Relaxed structures: R32 Ni3Se2(10-11) on P42/mnm ZnSb2O6(100)

5 cells of Ni3Se2(10-11) on 2 of ZnSb2O6(100), with [11-2-3] along [001]; the film is strained by −0.1% and −1.0% in the plane and +0.7% along its normal. The learned potential PET-MAD placed the film on the substrate, for up to three pairs of terminations. DFT then relaxed up to 6 Å on each side of the interface, with the rest of the substrate held and the rest of the film rigid, and the same atoms of each slab alone.

The interface (45 Ni, 96 O, 32 Sb, 30 Se and 16 Zn atoms), relaxed in r2SCAN+rVV10:
219
Lattice="0 9.299 0 -9.3351 0 0 0 0 44.8" pbc="T T F"
O -6.393 2.947 6.828
O -1.725 2.947 6.828
O -6.387 6.352 6.829
O -1.719 6.352 6.829
O -6.223 0 6.99
O -1.555 0 6.99
Zn -6.763 4.65 7.667
Zn -2.095 4.65 7.667
Sb -6.948 1.566 7.977
Sb -2.281 1.566 7.977
Sb -6.947 7.731 7.977
Sb -2.28 7.731 7.977
O -8.048 0 8.692
O -3.381 0 8.692
O -8.093 3.003 8.771
O -3.426 3.003 8.771
O -8.093 6.295 8.769
O -3.425 6.295 8.769
O -5.669 1.577 9.441
O -1.002 1.577 9.441
O -5.625 4.65 9.395
O -0.957 4.65 9.395
O -5.67 7.724 9.442
O -1.003 7.724 9.442
Zn -9.304 0.002 10.329
Zn -4.637 0.002 10.329
Sb -4.685 3.098 10.276
Sb -0.017 3.098 10.276
Sb -4.685 6.203 10.275
Sb -0.017 6.203 10.275
O -8.449 4.651 11.147
O -3.781 4.651 11.147
O -8.39 1.612 11.198
O -3.723 1.612 11.198
O -8.39 7.689 11.198
O -3.722 7.689 11.198
O -6.064 3.051 11.71
O -1.397 3.051 11.71
O -6.064 6.248 11.711
O -1.396 6.248 11.711
O -6.107 0.001 11.753
O -1.44 0.001 11.753
Sb -7.001 1.559 12.628
Sb -2.334 1.559 12.628
Zn -7.001 4.65 12.628
Zn -2.334 4.65 12.628
Sb -7.001 7.74 12.628
Sb -2.334 7.74 12.628
O -7.886 0 13.512
O -3.218 0 13.512
O -7.931 3.04 13.558
O -3.264 3.04 13.558
O -7.931 6.259 13.558
O -3.264 6.259 13.558
O -5.598 1.609 14.031
O -0.93 1.609 14.031
O -5.598 7.689 14.031
O -0.93 7.689 14.031
O -5.552 4.65 14.077
O -0.885 4.65 14.077
Zn -4.668 0 14.962
Zn 0 0 14.962
Sb -4.668 3.091 14.962
Sb 0 3.091 14.962
Sb -4.668 6.208 14.962
Sb 0 6.208 14.962
O -8.45 4.65 15.846
O -3.783 4.65 15.846
O -8.405 1.609 15.892
O -3.737 1.609 15.892
O -8.405 7.689 15.892
O -3.737 7.689 15.892
O -6.117 0 16.411
O -1.449 0 16.411
O -6.071 3.04 16.365
O -1.404 3.04 16.365
O -6.071 6.259 16.365
O -1.404 6.259 16.365
Sb -7.001 1.559 17.295
Sb -2.334 1.559 17.295
Zn -7.001 4.65 17.295
Zn -2.334 4.65 17.295
Sb -7.001 7.74 17.295
Sb -2.334 7.74 17.295
O -7.886 0 18.18
O -3.218 0 18.18
O -7.931 3.04 18.225
O -3.264 3.04 18.225
O -7.931 6.259 18.225
O -3.264 6.259 18.225
O -5.598 1.609 18.699
O -0.93 1.609 18.699
O -5.552 4.65 18.744
O -0.885 4.65 18.744
O -5.598 7.689 18.699
O -0.93 7.689 18.699
Zn -4.668 0 19.629
Zn 0 0 19.629
Sb -4.668 3.091 19.629
Sb 0 3.091 19.629
Sb -4.668 6.208 19.629
Sb 0 6.208 19.629
O -3.793 4.648 20.531
O -8.448 4.655 20.532
O -3.764 7.7 20.532
O -8.409 1.608 20.57
O -3.745 1.621 20.573
O -8.41 7.69 20.578
O -1.466 0.015 21.036
O -6.079 6.245 21.026
O -1.433 6.244 20.996
O -6.122 0.028 21.072
O -1.396 3.034 21.068
O -6.057 3.059 21.06
Sb -2.348 7.746 21.893
Sb -6.967 7.755 21.943
Sb -2.33 1.543 21.98
Sb -7.01 1.584 21.971
Zn -2.394 4.626 21.986
Zn -6.896 4.665 22.055
O -3.238 9.269 22.818
O -7.951 3.077 22.884
O -3.265 6.306 22.88
O -7.865 9.289 22.878
O -3.255 2.94 23.012
O -7.882 6.326 22.957
O -5.532 7.644 23.307
O -0.972 7.73 23.275
O -5.699 1.576 23.433
O -0.957 1.552 23.446
O -0.963 4.686 23.389
O -5.525 4.667 23.598
Zn -4.822 9.191 24.113
Sb -0.041 6.261 24.191
Zn -9.233 0.07 24.347
Sb -9.316 3.122 24.298
Sb -4.551 6.119 24.374
Sb -4.574 2.832 24.542
O -8.546 4.762 25.172
O -3.094 5.217 25.336
O -4.055 1.014 25.42
O -8.424 1.716 25.351
O -9.176 7.747 25.466
O -5.416 7.066 25.799
Se -1.3 2.631 27.023
Ni -8.268 2.153 27.22
Ni -2.66 4.538 27.162
Se -2.827 8.032 27.24
Se -6.622 0.491 27.303
Ni -4.257 0.633 27.267
Ni -0.443 7.898 27.32
Se -4.925 4.27 27.417
Ni -6.089 6.254 27.356
Se -8.349 6.063 27.561
Ni -1.933 0.659 28.204
Ni -0.22 4.257 28.291
Ni -5.824 2.389 28.364
Ni -3.857 6.236 28.411
Ni -7.549 8.029 28.456
Ni -2.059 2.938 29.312
Ni -7.627 0.991 29.419
Se -3.901 1.533 29.408
Se -7.728 3.293 29.369
Ni -5.81 4.774 29.444
Se -2.039 5.256 29.417
Ni -3.768 8.528 29.362
Se -0.199 8.964 29.414
Ni -0.121 6.592 29.474
Se -5.686 7.155 29.529
Se -1.103 2.346 31.433
Se -6.676 0.474 31.478
Ni -4.328 0.521 31.489
Ni -8.096 2.361 31.508
Se -4.823 4.186 31.471
Ni -2.486 4.239 31.494
Se -8.521 6.04 31.498
Ni -6.198 6.098 31.538
Se -2.927 7.916 31.473
Ni -0.606 7.956 31.521
Ni -2.032 0.5 32.552
Ni -5.766 2.36 32.552
Ni -0.165 4.22 32.552
Ni -3.899 6.079 32.552
Ni -7.633 7.939 32.552
Ni -7.607 0.969 33.6
Se -3.903 1.474 33.631
Ni -2.006 2.829 33.6
Se -7.637 3.334 33.631
Ni -5.74 4.689 33.6
Se -2.036 5.194 33.631
Ni -0.139 6.549 33.6
Se -5.77 7.054 33.631
Ni -3.873 8.408 33.6
Se -0.169 8.914 33.631
Se -6.666 0.379 35.658
Ni -4.318 0.504 35.689
Se -1.065 2.238 35.658
Ni -8.052 2.364 35.689
Se -4.799 4.098 35.658
Ni -2.451 4.224 35.689
Se -8.533 5.958 35.658
Ni -6.185 6.084 35.689
Se -2.932 7.818 35.658
Ni -0.584 7.944 35.689
Ni -2.036 0.388 36.786
Ni -5.77 2.247 36.786
Ni -0.169 4.107 36.786
Ni -3.903 5.967 36.786
Ni -7.637 7.827 36.786
Ni -7.769 0.858 37.624
Ni -2.168 2.718 37.624
Ni -5.902 4.577 37.624
Ni -0.301 6.437 37.624
Ni -4.035 8.297 37.624
Se -3.925 1.283 37.949
Se -7.659 3.143 37.949
Se -2.058 5.003 37.949
Se -5.792 6.863 37.949
Se -0.191 8.723 37.949

The strained slab of R32 Ni3Se2(10-11) alone (45 Ni and 30 Se atoms), relaxed in r2SCAN+rVV10:
75
Lattice="0 9.299 0 -9.3351 0 0 0 0 24" pbc="T T F"
Se -6.803 0.626 6.624
Se -1.202 2.486 6.624
Se -4.936 4.346 6.624
Se -8.67 6.206 6.624
Se -3.069 8.066 6.624
Ni -4.518 0.547 6.909
Ni -8.252 2.407 6.909
Ni -2.651 4.267 6.909
Ni -6.385 6.127 6.909
Ni -0.784 7.986 6.909
Ni -2.095 0.611 7.765
Ni -5.83 2.471 7.765
Ni -0.228 4.331 7.765
Ni -3.962 6.191 7.765
Ni -7.697 8.051 7.765
Ni -7.616 1.028 8.851
Se -3.943 1.57 8.902
Ni -2.015 2.888 8.851
Se -7.677 3.43 8.902
Ni -5.749 4.748 8.851
Se -2.076 5.29 8.902
Ni -0.148 6.608 8.851
Se -5.81 7.149 8.902
Ni -3.882 8.468 8.851
Se -0.209 9.009 8.902
Se -6.676 0.482 10.917
Se -1.075 2.341 10.917
Se -4.809 4.201 10.917
Se -8.543 6.061 10.917
Se -2.942 7.921 10.917
Ni -4.336 0.522 10.957
Ni -8.07 2.382 10.957
Ni -2.469 4.242 10.957
Ni -6.203 6.101 10.957
Ni -0.602 7.961 10.957
Ni -2.029 0.508 12.002
Ni -5.763 2.368 12.002
Ni -0.162 4.228 12.002
Ni -3.896 6.088 12.002
Ni -7.63 7.947 12.002
Ni -7.604 0.977 13.049
Ni -2.003 2.837 13.049
Ni -5.737 4.697 13.049
Ni -0.136 6.557 13.049
Ni -3.87 8.417 13.049
Se -3.9 1.483 13.081
Se -7.634 3.342 13.081
Se -2.033 5.202 13.081
Se -5.767 7.062 13.081
Se -0.166 8.922 13.081
Se -6.663 0.387 15.108
Ni -4.315 0.513 15.139
Se -1.062 2.247 15.108
Ni -8.049 2.373 15.139
Se -4.796 4.106 15.108
Ni -2.448 4.232 15.139
Se -8.53 5.966 15.108
Ni -6.182 6.092 15.139
Se -2.929 7.826 15.108
Ni -0.581 7.952 15.139
Ni -2.033 0.396 16.236
Ni -5.767 2.256 16.236
Ni -0.166 4.115 16.236
Ni -3.9 5.975 16.236
Ni -7.634 7.835 16.236
Ni -7.766 0.866 17.074
Ni -2.165 2.726 17.074
Ni -5.899 4.586 17.074
Ni -0.298 6.446 17.074
Ni -4.032 8.305 17.074
Se -3.922 1.292 17.398
Se -7.656 3.151 17.398
Se -2.055 5.011 17.398
Se -5.789 6.871 17.398
Se -0.188 8.731 17.398
